Relaxed structures from a DFT study of these cases:
- a 2-atom Pd cluster on bare monoclinic HfO2(-111)
- a single Pd adatom on bare monoclinic HfO2(-111)
- a 3-atom Pd cluster on bare monoclinic HfO2(-111)
- a 4-atom Pd cluster on bare monoclinic HfO2(-111)
- a 5-atom Pd cluster on bare monoclinic HfO2(-111)
- a 6-atom Pd cluster on bare monoclinic HfO2(-111)

They can include metastable forms and reference structures, such as a clean host or a free molecule. Learned potentials proposed many of the starting structures, and made any amorphous part.

A slab (Hf36O72Pd6), relaxed in rev-vdW-DF2 with the first 36 atoms held:
114
Lattice="11.8704 0 0 -4.9449 11.0328 0 0 0 27.3" pbc="T T F"
O 7.924 3.174 2
O 2.319 6.852 2
O -3.286 10.529 2
O 10.59 0.416 2.448
O 4.985 4.093 2.448
O -0.62 7.771 2.448
O 4.385 0.5 2.553
O -1.22 4.177 2.553
O 5.045 7.855 2.553
O 8.164 0.628 2.949
Hf 9.442 2.306 2.904
O 2.559 4.306 2.949
Hf 3.837 5.984 2.904
O -3.046 7.983 2.949
Hf -1.768 9.662 2.904
O 1.771 1.988 3.136
O 8.036 5.665 3.136
O 2.431 9.343 3.136
Hf 3.79 2.556 3.16
Hf -1.815 6.234 3.16
Hf 4.451 9.911 3.16
Hf 6.25 0.095 3.445
Hf 0.579 0.316 3.425
Hf 0.645 3.772 3.445
Hf 6.844 3.994 3.425
Hf 6.91 7.45 3.445
Hf 1.239 7.671 3.425
O 5.826 2.098 3.943
O 0.221 5.776 3.943
O 6.486 9.454 3.943
O -0.571 2.208 4.154
O 5.695 5.886 4.154
O 0.09 9.564 4.154
O 8.513 3.06 4.492
O 2.908 6.738 4.492
O -2.697 10.416 4.492
O 3.733 2.887 5.148
O -1.869 6.581 5.145
O 4.386 10.265 5.134
O 6.64 0.189 5.51
O 1.036 3.861 5.512
O 7.298 7.523 5.512
O 0.222 0.269 5.746
O 6.493 3.936 5.749
O 0.888 7.618 5.755
Hf 5.482 2.014 6.048
Hf -0.127 5.707 6.044
Hf 6.149 9.386 6.073
O 4.209 0.43 6.228
O -1.4 4.104 6.188
O 4.874 7.77 6.215
Hf -0.286 2.241 6.297
Hf 5.975 5.922 6.285
Hf 0.385 9.613 6.306
Hf 8.536 3.529 6.496
Hf 2.928 7.213 6.515
Hf -2.691 10.862 6.533
O 9.646 1.683 6.632
O 4.023 5.343 6.576
O -1.542 9.023 6.603
Hf 8.386 0.057 6.784
Hf 2.765 3.755 6.763
Hf -2.84 7.467 6.776
O 1.759 1.831 7.077
O 8.021 5.517 7.075
O 2.412 9.193 7.085
O 7.216 1.916 7.329
O 1.605 5.594 7.323
O -3.969 9.273 7.285
O 5.096 10.186 7.634
O 4.526 2.89 7.687
O -1.098 6.516 7.69
O -0.237 2.81 8.322
O 5.956 6.283 8.338
O 0.425 10.108 8.336
O 8.832 3.61 8.643
O 3.24 7.239 8.65
O -2.331 10.939 8.681
O 8.067 0.008 8.944
O 2.426 3.673 8.871
O -3.176 7.382 8.855
O 0.136 0.134 9.183
Hf 1.42 1.732 9.312
Hf 7.694 5.45 9.288
Hf 7.597 2.026 9.379
Hf 2.005 5.673 9.376
Hf 2.033 9.141 9.397
Hf -3.631 9.396 9.527
O 6.272 8.779 9.583
Hf 4.476 3.28 9.658
O 6.496 3.825 9.709
Hf -1.13 6.86 9.672
O 0.887 7.445 9.67
Hf 5.136 10.577 9.703
O 5.695 1.516 9.919
Hf -1.222 3.48 9.906
Hf 5.044 7.154 9.913
O 0.113 5.115 9.989
Hf -0.52 10.889 9.964
O -1.519 8.895 10.116
O 9.427 1.73 10.335
O 3.866 5.28 10.301
O 3.264 1.798 10.449
O -2.376 5.332 10.42
O 3.86 8.93 10.469
O 0.26 2.459 10.867
O 6.641 6.303 10.861
O 1 9.965 10.862
Pd 2.183 0.434 11.725
Pd 8.372 7.188 11.701
Pd 11.266 0.766 11.892
Pd -1.684 8.995 12.194
Pd 5.068 9.552 12.247
Pd -4.248 9.492 12.309

A slab (Hf36O72Pd6), relaxed in PBEsol with the first 36 atoms held:
114
Lattice="11.8704 0 0 -4.9449 11.0328 0 0 0 27.3" pbc="T T F"
O 7.924 3.174 2
O 2.319 6.852 2
O -3.286 10.529 2
O 10.59 0.416 2.448
O 4.985 4.093 2.448
O -0.62 7.771 2.448
O 4.385 0.5 2.553
O -1.22 4.177 2.553
O 5.045 7.855 2.553
O 8.164 0.628 2.949
Hf 9.442 2.306 2.904
O 2.559 4.306 2.949
Hf 3.837 5.984 2.904
O -3.046 7.983 2.949
Hf -1.768 9.662 2.904
O 1.771 1.988 3.136
O 8.036 5.665 3.136
O 2.431 9.343 3.136
Hf 3.79 2.556 3.16
Hf -1.815 6.234 3.16
Hf 4.451 9.911 3.16
Hf 6.25 0.095 3.445
Hf 0.579 0.316 3.425
Hf 0.645 3.772 3.445
Hf 6.844 3.994 3.425
Hf 6.91 7.45 3.445
Hf 1.239 7.671 3.425
O 5.826 2.098 3.943
O 0.221 5.776 3.943
O 6.486 9.454 3.943
O -0.571 2.208 4.154
O 5.695 5.886 4.154
O 0.09 9.564 4.154
O 8.513 3.06 4.492
O 2.908 6.738 4.492
O -2.697 10.416 4.492
O 3.729 2.902 5.116
O -1.87 6.563 5.131
O 4.4 10.256 5.133
O 6.633 0.16 5.499
O 1.026 3.862 5.493
O 7.297 7.539 5.499
O 0.229 0.261 5.729
O 6.491 3.949 5.723
O 0.897 7.622 5.729
Hf 5.485 2.026 6.044
Hf -0.125 5.693 6.022
Hf 6.14 9.381 6.025
O 4.216 0.416 6.199
O -1.387 4.105 6.218
O 4.87 7.784 6.17
Hf -0.28 2.247 6.279
Hf 5.984 5.917 6.277
Hf 0.374 9.599 6.274
Hf 8.527 3.519 6.505
Hf 2.937 7.213 6.476
Hf -2.674 10.895 6.493
O 9.664 1.669 6.574
O 4.046 5.364 6.61
O -1.579 9.031 6.564
Hf 2.778 3.747 6.74
Hf -2.839 7.442 6.737
Hf 8.374 0.108 6.751
O 1.744 1.841 7.045
O 8.032 5.509 7.049
O 2.433 9.196 7.055
O 7.255 1.919 7.218
O 1.618 5.599 7.274
O -3.989 9.285 7.285
O 4.431 2.846 7.585
O -1.078 6.588 7.629
O 5.174 10.218 7.653
O -0.273 2.685 8.313
O 6.056 6.516 8.273
O 0.383 9.977 8.303
O 3.22 7.274 8.608
O -2.367 10.945 8.632
O 8.877 3.578 8.653
O 8.035 0.038 8.841
O -3.183 7.355 8.821
O 2.432 3.674 8.86
O 6.399 3.835 9.104
Hf 1.384 1.778 9.33
Hf 7.69 5.423 9.286
Hf 1.987 5.687 9.309
Hf 2.117 9.12 9.259
Hf -3.597 9.352 9.328
Hf 7.559 2.057 9.393
O 5.624 1.447 9.497
O 0.224 0.088 9.616
Hf 4.473 3.279 9.616
Hf -1.107 6.974 9.584
Hf 5.142 10.554 9.619
O 0.908 7.485 9.651
O 0.081 5.168 9.833
Hf 5.044 7.155 9.835
Hf -1.168 3.481 9.934
O 6.397 8.788 9.943
Hf -0.55 10.86 9.858
O 3.841 5.345 10.187
O -1.729 8.962 10.211
O 9.595 1.504 10.259
O 3.936 9.019 10.299
O 3.224 1.641 10.396
O -2.307 5.527 10.368
O 0.359 2.597 10.792
O 6.451 6.059 10.802
O 1.014 9.912 10.789
Pd 8.629 4.275 11.72
Pd 8.228 1.766 11.904
Pd 6.09 4.181 11.868
Pd 4.407 2.146 12.089
Pd 6.167 0.26 12.237
Pd 6.43 2.352 13.606

A slab (Hf36O72Pd6), relaxed in rev-vdW-DF2 with the first 36 atoms held:
114
Lattice="11.8704 0 0 -4.9449 11.0328 0 0 0 27.3" pbc="T T F"
O 7.924 3.174 2
O 2.319 6.852 2
O -3.286 10.529 2
O 10.59 0.416 2.448
O 4.985 4.093 2.448
O -0.62 7.771 2.448
O 4.385 0.5 2.553
O -1.22 4.177 2.553
O 5.045 7.855 2.553
O 8.164 0.628 2.949
Hf 9.442 2.306 2.904
O 2.559 4.306 2.949
Hf 3.837 5.984 2.904
O -3.046 7.983 2.949
Hf -1.768 9.662 2.904
O 1.771 1.988 3.136
O 8.036 5.665 3.136
O 2.431 9.343 3.136
Hf 3.79 2.556 3.16
Hf -1.815 6.234 3.16
Hf 4.451 9.911 3.16
Hf 6.25 0.095 3.445
Hf 0.579 0.316 3.425
Hf 0.645 3.772 3.445
Hf 6.844 3.994 3.425
Hf 6.91 7.45 3.445
Hf 1.239 7.671 3.425
O 5.826 2.098 3.943
O 0.221 5.776 3.943
O 6.486 9.454 3.943
O -0.571 2.208 4.154
O 5.695 5.886 4.154
O 0.09 9.564 4.154
O 8.513 3.06 4.492
O 2.908 6.738 4.492
O -2.697 10.416 4.492
O 3.727 2.907 5.131
O -1.874 6.565 5.145
O 4.397 10.261 5.147
O 6.638 0.163 5.513
O 1.032 3.863 5.507
O 7.303 7.54 5.512
O 6.489 3.948 5.745
O 0.893 7.62 5.749
O 0.225 0.261 5.75
Hf -0.122 5.696 6.043
Hf 6.14 9.385 6.047
Hf 5.485 2.029 6.066
O 4.214 0.416 6.216
O -1.391 4.106 6.236
O 4.867 7.784 6.185
Hf -0.28 2.25 6.305
Hf 5.985 5.92 6.302
Hf 0.374 9.599 6.297
Hf 8.526 3.515 6.527
Hf 2.934 7.209 6.499
Hf -2.677 10.891 6.514
O 9.662 1.665 6.601
O 4.047 5.359 6.634
O -1.58 9.025 6.583
Hf 8.37 0.099 6.779
Hf 2.779 3.739 6.771
Hf -2.841 7.434 6.765
O 1.744 1.838 7.074
O 8.031 5.506 7.082
O 2.432 9.194 7.082
O 7.246 1.916 7.265
O 1.612 5.593 7.313
O -3.997 9.279 7.322
O 4.437 2.833 7.631
O -1.074 6.58 7.672
O 5.173 10.207 7.696
O 6.048 6.511 8.316
O 0.374 9.972 8.342
O -0.278 2.689 8.353
O 3.226 7.272 8.642
O 8.878 3.58 8.697
O -2.363 10.938 8.661
O 8.031 0.031 8.887
O 2.436 3.67 8.907
O -3.181 7.353 8.865
O 6.396 3.833 9.182
Hf 7.691 5.424 9.344
Hf 2.113 9.12 9.315
Hf 1.384 1.778 9.382
Hf 7.567 2.048 9.448
Hf 1.988 5.682 9.364
Hf -3.602 9.349 9.38
O 5.627 1.442 9.585
Hf -1.109 6.969 9.641
O 0.22 0.091 9.664
Hf 4.472 3.266 9.684
O 0.907 7.482 9.71
Hf 5.136 10.554 9.676
O 0.082 5.161 9.892
Hf 5.041 7.152 9.899
Hf -0.559 10.847 9.918
Hf -1.176 3.477 9.995
O 6.396 8.787 10.007
O 9.583 1.505 10.315
O 3.836 5.343 10.266
O -1.739 8.962 10.288
O -2.311 5.518 10.431
O 3.925 9.016 10.377
O 3.214 1.625 10.459
O 1.014 9.911 10.849
O 0.364 2.596 10.857
O 6.465 6.072 10.867
Pd 8.636 4.272 11.841
Pd 8.184 1.748 12.006
Pd 6.07 4.202 12.004
Pd 4.363 2.152 12.207
Pd 6.119 0.213 12.384
Pd 6.398 2.342 13.756
